Relaxed structures: Rb2CuF5

One point defect at a time was put into Rb2CuF5: F vacancy (2-fold site); Cu vacancy; Cu interstitial. The perfect cell has 32 atoms. Its lattice was held, and the atoms relaxed.

Rb2CuF5 (P4/mmm), spin-polarized, relaxed in LC-ωPBE:
{"group": "P4/mmm", "cell": {"a": 6.266, "c": 3.848}, "sites": [["Cu", "1a", 0, 0, 0], ["F", "1b", 0, 0, 0.5], ["F", "4j", 0.2106, 0.2106, 0], ["Rb", "2e", 0, 0.5, 0.5]]}

A neutral Cu vacancy in Rb2CuF5 (P4/mmm), 32-atom cell, spin-polarized, relaxed in r2SCAN:
{"group": "P4/mmm", "cell": {"a": 8.723, "c": 7.676}, "sites": [["Cu", "1b", 0, 0, 0.5], ["Cu", "1c", 0.5, 0.5, 0], ["Cu", "1d", 0.5, 0.5, 0.5], ["F", "2g", 0, 0, 0.255], ["F", "2h", 0.5, 0.5, 0.2584], ["F", "4l", 0, 0.3841, 0], ["F", "4m", 0, 0.2172, 0.5], ["F", "4n", 0.2973, 0.5, 0], ["F", "4o", 0.285, 0.5, 0.5], ["Rb", "8r", 0.2425, 0.2425, 0.2491]]}

A neutral Cu vacancy in Rb2CuF5 (P4/mmm), 32-atom cell, spin-polarized, relaxed in PBEsol:
{"group": "P4/mmm", "cell": {"a": 8.705, "c": 7.677}, "sites": [["Cu", "1b", 0, 0, 0.5], ["Cu", "1c", 0.5, 0.5, 0], ["Cu", "1d", 0.5, 0.5, 0.5], ["F", "2g", 0, 0, 0.2564], ["F", "2h", 0.5, 0.5, 0.2618], ["F", "4l", 0, 0.384, 0], ["F", "4m", 0, 0.2181, 0.5], ["F", "4n", 0.2962, 0.5, 0], ["F", "4o", 0.2832, 0.5, 0.5], ["Rb", "8r", 0.2442, 0.2442, 0.2492]]}

A neutral Cu vacancy in Rb2CuF5 (P4/mmm), 32-atom cell, spin-polarized, relaxed in HSE06:
{"group": "P4/mmm", "cell": {"a": 8.864, "c": 7.703}, "sites": [["Cu", "1b", 0, 0, 0.5], ["Cu", "1c", 0.5, 0.5, 0], ["Cu", "1d", 0.5, 0.5, 0.5], ["F", "2g", 0, 0, 0.2541], ["F", "2h", 0.5, 0.5, 0.2509], ["F", "4l", 0, 0.3881, 0], ["F", "4m", 0, 0.2139, 0.5], ["F", "4n", 0.302, 0.5, 0], ["F", "4o", 0.2897, 0.5, 0.5], ["Rb", "8r", 0.2394, 0.2394, 0.2512]]}

A neutral Cu interstitial in Rb2CuF5 (P4/mmm), 32-atom cell, spin-polarized, relaxed in r2SCAN:
{"group": "Pmmm", "cell": {"a": 7.676, "b": 8.723, "c": 8.723}, "sites": [["Cu", "1c", 0, 0, 0.5], ["Cu", "1d", 0.5, 0, 0.5], ["Cu", "1e", 0, 0.5, 0], ["Cu", "1f", 0.5, 0.5, 0], ["Cu", "1g", 0, 0.5, 0.5], ["F", "2j", 0.2462, 0, 0.5], ["F", "2k", 0.246, 0.5, 0], ["F", "2m", 0, 0.2898, 0], ["F", "2n", 0, 0.2847, 0.5], ["F", "2o", 0.5, 0.2835, 0], ["F", "2p", 0.5, 0.216, 0.5], ["F", "2q", 0, 0, 0.2901], ["F", "2r", 0, 0.5, 0.2845], ["F", "2s", 0.5, 0, 0.2834], ["F", "2t", 0.5, 0.5, 0.2159], ["Rb", "8A", 0.2547, 0.2455, 0.2456]]}

A neutral Cu interstitial in Rb2CuF5 (P4/mmm), 32-atom cell, spin-polarized, relaxed in PBEsol:
{"group": "Pmmm", "cell": {"a": 7.677, "b": 8.705, "c": 8.705}, "sites": [["Cu", "1c", 0, 0, 0.5], ["Cu", "1d", 0.5, 0, 0.5], ["Cu", "1e", 0, 0.5, 0], ["Cu", "1f", 0.5, 0.5, 0], ["Cu", "1g", 0, 0.5, 0.5], ["F", "2j", 0.2391, 0, 0.5], ["F", "2k", 0.2387, 0.5, 0], ["F", "2m", 0, 0.2905, 0], ["F", "2n", 0, 0.2853, 0.5], ["F", "2o", 0.5, 0.2817, 0], ["F", "2p", 0.5, 0.2175, 0.5], ["F", "2q", 0, 0, 0.2915], ["F", "2r", 0, 0.5, 0.2852], ["F", "2s", 0.5, 0, 0.2817], ["F", "2t", 0.5, 0.5, 0.2175], ["Rb", "8A", 0.2583, 0.2471, 0.2468]]}

A neutral Cu interstitial in Rb2CuF5 (P4/mmm), 32-atom cell, spin-polarized, relaxed in HSE06:
{"group": "Pmmm", "cell": {"a": 7.703, "b": 8.864, "c": 8.864}, "sites": [["Cu", "1c", 0, 0, 0.5], ["Cu", "1d", 0.5, 0, 0.5], ["Cu", "1e", 0, 0.5, 0], ["Cu", "1f", 0.5, 0.5, 0], ["Cu", "1g", 0, 0.5, 0.5], ["F", "2j", 0.2512, 0, 0.5], ["F", "2k", 0.2509, 0.5, 0], ["F", "2m", 0, 0.2918, 0], ["F", "2n", 0, 0.2878, 0.5], ["F", "2o", 0.5, 0.2875, 0], ["F", "2p", 0.5, 0.2118, 0.5], ["F", "2q", 0, 0, 0.2917], ["F", "2r", 0, 0.5, 0.2877], ["F", "2s", 0.5, 0, 0.2873], ["F", "2t", 0.5, 0.5, 0.2117], ["Rb", "8A", 0.2532, 0.2441, 0.2442]]}

A neutral Cu interstitial in Rb2CuF5 (P4/mmm), 32-atom cell, spin-polarized, relaxed in LC-ωPBE:
{"group": "Pmmm", "cell": {"a": 7.696, "b": 8.862, "c": 8.862}, "sites": [["Cu", "1c", 0, 0, 0.5], ["Cu", "1d", 0.5, 0, 0.5], ["Cu", "1e", 0, 0.5, 0], ["Cu", "1f", 0.5, 0.5, 0], ["Cu", "1g", 0, 0.5, 0.5], ["F", "2j", 0.2518, 0, 0.5], ["F", "2k", 0.2518, 0.5, 0], ["F", "2m", 0, 0.292, 0], ["F", "2n", 0, 0.2883, 0.5], ["F", "2o", 0.5, 0.2882, 0], ["F", "2p", 0.5, 0.2111, 0.5], ["F", "2q", 0, 0, 0.2922], ["F", "2r", 0, 0.5, 0.2883], ["F", "2s", 0.5, 0, 0.2882], ["F", "2t", 0.5, 0.5, 0.2112], ["Rb", "8A", 0.2528, 0.2446, 0.2446]]}
